Relaxed point defects in CuMnCs2Se2S2 (Fdd2)

Each is one defect in a periodic cell, named by the atoms that it adds and removes. Nearby atoms may have rearranged, and its site needn't be the most stable one. Unless it was free, the lattice is the bulk crystal's, which may come from another functional.

One Cu vacancy (Cs16Cu7Mn8S16Se16, net moment 15 μB), relaxed in r2SCAN:
63
Lattice="0 0 -11.435 -14.005 0 0 21.0075 12.4373 0" pbc="T T T"
Mn -7.002 0 -11.407
Cs 7.035 4.429 -11.357
Cs -0.033 8.008 -11.357
Se -2.223 4.934 -11.321
Se 9.226 7.503 -11.321
S -8.241 1.187 -10.139
S 15.243 11.25 -10.139
Cs -3.338 1.724 -10.027
Cu 3.501 6.219 -10.034
Cs 10.341 10.713 -10.027
Mn 10.504 6.219 -9.937
Se 1.173 1.315 -9.831
Se 5.83 11.123 -9.831
Cu -7.002 0 -8.656
S -4.706 4.997 -8.672
S 11.708 7.44 -8.672
Mn 0 0 -8.483
Cs 0.023 4.431 -8.48
Se 4.755 4.908 -8.452
Se 2.248 7.529 -8.452
Cs 6.98 8.006 -8.48
S -1.259 1.181 -7.223
Cu 10.504 6.219 -7.189
S 8.261 11.257 -7.223
Se -5.756 1.317 -7.078
Cs -10.48 1.759 -7.099
Mn 3.501 6.219 -7.069
Cs 17.482 10.678 -7.099
Se 12.758 11.12 -7.078
Cu 0 0 -5.76
S 2.268 5.029 -5.8
S 4.735 7.408 -5.8
Mn -7.002 0 -5.692
Cs 7.032 4.442 -5.635
Se -2.241 4.919 -5.601
Se 9.244 7.518 -5.601
Cs -0.029 7.995 -5.635
S -8.233 1.19 -4.418
S 15.236 11.248 -4.418
Cs -3.458 1.754 -4.258
Cu 3.501 6.219 -4.314
Cs 10.461 10.684 -4.258
Se 1.273 1.315 -4.21
Mn 10.504 6.219 -4.216
Se 5.729 11.122 -4.21
S -4.724 5.015 -2.951
S 11.726 7.422 -2.951
Cu -7.002 0 -2.932
Mn 0 0 -2.847
Cs 0.036 4.424 -2.791
Cs 6.966 8.013 -2.791
Se 4.725 4.879 -2.73
Se 2.277 7.559 -2.73
S -1.183 1.201 -1.641
S 8.185 11.237 -1.641
Cu 10.504 6.219 -1.469
Se -5.742 1.307 -1.35
Mn 3.501 6.219 -1.35
Se 12.745 11.131 -1.35
Cs -10.607 1.74 -1.305
Cs 17.61 10.698 -1.305
S 2.248 5.048 -0.082
S 4.754 7.389 -0.082
